Relaxed point defects in Ba3SnO4 (Pmn21)

Each is one defect in a periodic cell, named by the atoms that it adds and removes. Nearby atoms may have rearranged, and its site needn't be the most stable one. Unless it was free, the lattice is the bulk crystal's, which may come from another functional.

Ag in place of one Sn atom (AgBa24O32Sn7, charge -1), loosely relaxed in r2SCAN:
64
Lattice="0 0 -11.1465 10.4525 0 -5.5732 0 -11.1224 -5.5732" pbc="T T T"
Ba 7.852 -9.772 -19.487
Ag 10.031 -6.714 -19.247
O 5.275 -6.164 -16.949
Ba 10.417 -4.281 -16.793
O 2.434 -9.802 -16.653
Sn 5.405 -9.742 -16.723
Ba 10.419 -9.7 -16.745
Ba 7.861 -6.977 -16.672
O 7.64 -9.798 -16.644
O 7.666 -4.227 -16.641
O 5.263 -9.682 -14.684
O 5.3 -4.126 -14.678
O 0.006 -10.418 -14.152
Ba 5.314 -6.899 -13.951
Ba 5.156 -1.429 -13.993
Ba 7.869 -9.767 -13.906
Ba 2.622 -9.643 -13.941
O 2.766 -7.001 -13.939
O 7.868 -6.955 -13.86
Ba 2.597 -4.321 -13.906
Ba 7.948 -4.12 -13.905
O 7.618 -1.382 -13.869
O 0.001 -7.068 -11.489
Ba 10.436 -9.808 -11.262
O 5.278 -6.193 -11.286
O 5.23 -0.65 -11.321
Sn 5.423 -9.734 -11.157
Ba 2.605 -6.993 -11.202
Sn 5.412 -4.157 -11.156
Ba 2.627 -1.458 -11.156
O 2.427 -9.799 -11.064
O 7.658 -9.806 -11.084
Ba 7.889 -6.958 -11.109
O 2.427 -4.209 -11.059
O 7.639 -4.206 -11.077
Ba 10.422 -4.216 -11.063
Ba 7.872 -1.39 -11.143
O 5.253 -9.628 -9.121
O 5.232 -4.063 -9.119
O 0.024 -10.448 -8.486
O 0.025 -4.966 -8.459
O 10.438 -4.544 -8.467
Ba 2.66 -9.695 -8.354
O 7.749 -7.051 -8.394
Ba 5.217 -6.899 -8.429
Sn 0.221 -1.354 -8.413
Ba 5.133 -1.342 -8.398
Sn 0.139 -6.996 -8.265
O 2.532 -6.919 -8.296
Ba 2.619 -4.229 -8.336
Ba 7.85 -4.069 -8.324
O 7.592 -1.379 -8.282
O 2.4 -1.337 -8.311
O 0 -1.454 -6.392
O 0.043 -7.027 -6.156
O 5.238 -0.646 -5.704
Sn 5.446 -4.143 -5.572
Ba 2.614 -1.413 -5.567
Ba 7.881 -1.407 -5.558
Ba 2.675 -6.97 -5.506
O 2.439 -4.198 -5.492
Sn 0.227 -1.383 -2.846
O 2.427 -1.355 -2.732
O 0.009 -1.478 -0.81

Ag in place of one Sn atom (AgBa24O32Sn7, charge +1), relaxed in r2SCAN:
64
Lattice="0 0 -11.1465 10.4525 0 -5.5732 0 -11.1224 -5.5732" pbc="T T T"
Ba 7.814 -9.827 -19.475
Ag 10.384 -7.017 -19.41
O 10.394 -6.753 -17.084
Ba 10.425 -9.678 -16.886
O 2.441 -9.833 -16.662
Sn 5.458 -9.756 -16.695
O 7.663 -9.829 -16.661
Ba 7.85 -6.961 -16.665
O 7.62 -4.206 -16.639
Ba 10.411 -4.187 -16.575
O 5.195 -4.245 -14.679
O 5.338 -9.731 -14.644
O 10.395 -10.712 -14.46
O 0.056 -10.461 -14.031
O 2.246 -7.014 -14.012
Ba 2.73 -9.726 -13.898
Ba 7.966 -9.676 -13.933
O 7.592 -6.958 -13.931
Ba 5.148 -6.929 -13.87
Ba 2.509 -4.259 -13.949
Ba 7.833 -4.215 -13.916
Ba 5.117 -1.454 -13.89
O 7.556 -1.441 -13.879
O 5.259 -6.199 -11.255
Ba 10.451 -4.274 -11.283
O 5.277 -0.67 -11.297
Ba 7.906 -7 -11.203
Ba 2.528 -6.938 -11.202
Sn 5.466 -4.165 -11.15
Ba 7.944 -1.433 -11.167
O 2.436 -9.776 -11.098
O 7.646 -9.798 -11.077
Sn 5.408 -9.721 -11.147
O 7.678 -4.264 -11.082
O 2.436 -4.19 -11.055
Ba 2.644 -1.433 -11.132
Ba 10.444 -9.736 -11.023
O 5.212 -9.786 -9.091
O 5.345 -4.032 -9.105
O 10.39 -3.417 -8.661
O 8.052 -7.066 -8.488
Ba 5.258 -7.028 -8.503
Ba 2.538 -9.811 -8.412
O 0.061 -5 -8.434
Ba 5.348 -1.364 -8.413
Sn 0.3 -7.022 -8.293
O 2.522 -6.957 -8.345
Ba 7.91 -4.298 -8.319
Ba 2.776 -4.224 -8.323
O 8.176 -1.468 -8.319
Sn 0.32 -1.393 -8.331
O 2.53 -1.361 -8.287
Sn 10.407 -1.457 -8.19
O 0.077 -1.512 -6.299
O 0.099 -7.054 -6.217
O 10.409 -1.286 -6.196
O 5.279 -6.13 -6.021
O 5.262 -0.61 -5.868
Sn 5.392 -4.141 -5.582
Ba 2.735 -7.019 -5.545
O 2.453 -4.262 -5.507
Ba 2.659 -1.421 -5.523
Ba 7.827 -1.412 -5.463
O 2.136 -1.466 -2.747

Ag in place of one Sn atom (AgBa24O32Sn7, charge -3), loosely relaxed in r2SCAN:
64
Lattice="0 0 -11.1465 10.4525 0 -5.5732 0 -11.1224 -5.5732" pbc="T T T"
O 10.426 -10.724 -19.939
Ba 7.958 -9.797 -19.524
Ag 10.398 -7.316 -19.532
Ba 7.915 -6.967 -16.859
Ba 10.422 -4.342 -16.9
Sn 5.412 -9.749 -16.762
Ba 10.435 -9.648 -16.807
O 2.462 -9.795 -16.713
O 7.666 -9.803 -16.675
O 5.249 -6.232 -16.723
O 7.656 -4.213 -16.64
O 5.277 -9.592 -14.733
O 5.315 -3.95 -14.738
O 10.437 -4.985 -14.194
Ba 2.515 -9.582 -13.998
Ba 5.439 -6.92 -14.011
Ba 5.153 -1.352 -13.986
Ba 7.909 -9.767 -13.917
Sn 10.273 -6.986 -13.879
Ba 2.657 -4.311 -13.904
Ba 7.97 -4.071 -13.911
O 3.013 -6.902 -13.788
O 8.042 -6.858 -13.772
O 7.631 -1.325 -13.83
O 10.448 -1.459 -11.952
O 10.434 -6.796 -11.827
O 0.042 -6.952 -11.421
O 5.243 -0.671 -11.254
Sn 5.422 -9.772 -11.174
Ba 10.431 -9.685 -11.227
Ba 2.638 -6.979 -11.189
Sn 5.433 -4.188 -11.196
O 2.436 -9.82 -11.101
O 7.651 -9.808 -11.101
O 5.336 -6.23 -11.105
O 2.459 -4.174 -11.102
O 7.665 -4.185 -11.089
Ba 2.594 -1.442 -11.141
Ba 7.896 -1.397 -11.108
Ba 10.419 -4.206 -10.995
Ba 7.964 -6.956 -10.903
O 5.209 -3.837 -9.206
O 5.276 -9.648 -9.138
O 0.022 -10.437 -8.562
Ba 2.572 -9.62 -8.364
Ba 5.181 -7.016 -8.39
Ba 2.579 -4.297 -8.376
Sn 0.231 -1.561 -8.407
Ba 5.104 -1.285 -8.403
Ba 7.858 -4.066 -8.327
O 2.398 -1.362 -8.296
O 2.649 -6.911 -8.227
O 7.598 -6.647 -8.221
O 7.58 -1.253 -8.238
O 5.252 -0.695 -5.652
Sn 5.437 -4.193 -5.608
Ba 2.606 -1.423 -5.565
Ba 2.546 -6.925 -5.457
O 2.445 -4.167 -5.53
Ba 7.928 -1.411 -5.549
O 0.04 -4.464 -2.869
Sn 0.216 -1.376 -2.856
O 2.421 -1.34 -2.724
O 0.008 -1.401 -0.817

Ag in place of one Sn atom (AgBa24O32Sn7, charge -2, atomic moments summing to 0.5 μB), loosely relaxed in r2SCAN:
64
Lattice="0 0 -11.1465 10.4525 0 -5.5732 0 -11.1224 -5.5732" pbc="T T T"
O 10.451 -10.57 -19.788
Ba 7.911 -9.735 -19.501
Ag 10.308 -7.01 -19.486
Ba 10.422 -4.321 -16.87
Ba 10.429 -9.655 -16.811
Ba 7.892 -6.977 -16.801
O 5.266 -6.195 -16.789
O 2.448 -9.792 -16.678
O 7.662 -9.795 -16.659
Sn 5.407 -9.742 -16.742
O 7.662 -4.217 -16.638
O 5.278 -9.612 -14.708
O 5.315 -3.987 -14.707
O 10.422 -4.983 -14.148
Ba 2.586 -9.575 -13.97
Ba 5.423 -6.906 -13.995
Ba 5.152 -1.344 -13.979
Ba 7.882 -9.809 -13.914
Sn 10.252 -7.001 -13.89
O 2.977 -6.93 -13.86
Ba 2.643 -4.312 -13.909
Ba 7.955 -4.032 -13.902
O 8.045 -6.869 -13.783
O 7.625 -1.306 -13.838
O 10.439 -6.934 -11.827
O 0.028 -6.992 -11.542
Sn 5.417 -9.742 -11.17
Ba 10.438 -9.726 -11.217
Ba 2.633 -6.966 -11.192
O 5.335 -6.207 -11.235
Sn 5.435 -4.165 -11.181
O 5.243 -0.661 -11.246
O 2.437 -9.802 -11.094
O 7.664 -9.797 -11.093
O 2.442 -4.18 -11.085
O 7.663 -4.194 -11.078
Ba 2.615 -1.439 -11.144
Ba 7.901 -1.387 -11.121
Ba 7.925 -6.967 -10.979
Ba 10.416 -4.241 -11.033
O 5.228 -3.998 -9.156
O 5.268 -9.607 -9.137
O 0.016 -10.458 -8.562
Ba 2.595 -9.6 -8.372
Ba 5.21 -6.902 -8.421
Ba 2.554 -4.285 -8.364
Sn 0.232 -1.457 -8.402
Ba 5.115 -1.364 -8.399
O 2.681 -6.914 -8.266
O 7.696 -6.847 -8.251
Ba 7.888 -4.093 -8.324
O 2.404 -1.33 -8.301
O 7.588 -1.317 -8.256
O 0.007 -1.484 -6.374
O 5.249 -0.663 -5.668
Sn 5.438 -4.158 -5.59
Ba 2.61 -1.418 -5.563
Ba 2.607 -6.949 -5.508
O 2.438 -4.183 -5.518
Ba 7.899 -1.405 -5.54
O 0.017 -4.624 -2.897
Sn 0.23 -1.379 -2.838
O 2.421 -1.329 -2.722
O 0.007 -1.405 -0.799

Ag in place of one Sn atom (AgBa24O32Sn7, atomic moments summing to 0.5 μB), loosely relaxed in r2SCAN:
64
Lattice="0 0 -11.1465 10.4525 0 -5.5732 0 -11.1224 -5.5732" pbc="T T T"
Ba 7.779 -9.772 -19.475
O 10.432 -6.734 -17.281
Ba 10.441 -9.62 -16.923
O 5.226 -6.192 -16.942
Ba 7.879 -6.964 -16.767
Sn 5.478 -9.779 -16.666
O 7.682 -9.827 -16.659
O 7.622 -4.226 -16.664
O 2.428 -9.844 -16.647
Ba 10.406 -4.193 -16.646
O 5.211 -4.077 -14.695
O 5.391 -9.746 -14.617
O 10.38 -10.723 -14.508
O 0.068 -10.46 -13.985
Ba 5.271 -6.876 -14.007
Ba 2.546 -4.257 -13.967
Ba 2.794 -9.734 -13.87
Ba 7.999 -9.648 -13.914
O 2.702 -7.05 -13.926
O 7.766 -6.94 -13.876
Ag 0.226 -6.792 -13.948
Ba 7.865 -4.189 -13.92
Ba 5.126 -1.423 -13.869
O 7.571 -1.424 -13.855
O 5.261 -6.189 -11.292
Ba 10.44 -4.361 -11.267
Ba 2.596 -6.932 -11.23
Sn 5.463 -4.165 -11.15
O 5.287 -0.692 -11.242
O 2.435 -9.795 -11.097
O 7.629 -9.824 -11.067
Sn 5.386 -9.749 -11.123
Ba 7.871 -7.005 -11.115
O 2.427 -4.181 -11.065
O 7.678 -4.237 -11.09
Ba 2.641 -1.421 -11.12
Ba 7.984 -1.418 -11.15
Ba 10.424 -9.736 -10.957
O 5.164 -9.829 -9.072
O 5.327 -4.048 -9.104
O 10.403 -3.38 -8.676
O 0.027 -4.984 -8.493
Ba 2.475 -9.801 -8.412
Sn 0.186 -7.03 -8.395
Ba 5.106 -7.014 -8.435
Ba 7.932 -4.379 -8.354
Ba 5.37 -1.405 -8.409
O 7.544 -7.122 -8.347
O 2.402 -6.955 -8.332
Ba 2.719 -4.22 -8.337
O 8.168 -1.477 -8.296
Sn 0.317 -1.392 -8.33
O 2.53 -1.387 -8.281
Sn 10.401 -1.443 -8.18
O 0.013 -7.173 -6.352
O 0.084 -1.558 -6.299
O 10.396 -1.263 -6.186
O 5.255 -0.641 -5.867
Sn 5.385 -4.165 -5.596
Ba 2.625 -7.041 -5.519
O 2.442 -4.255 -5.523
Ba 2.648 -1.43 -5.509
Ba 7.815 -1.426 -5.449
O 2.144 -1.451 -2.725
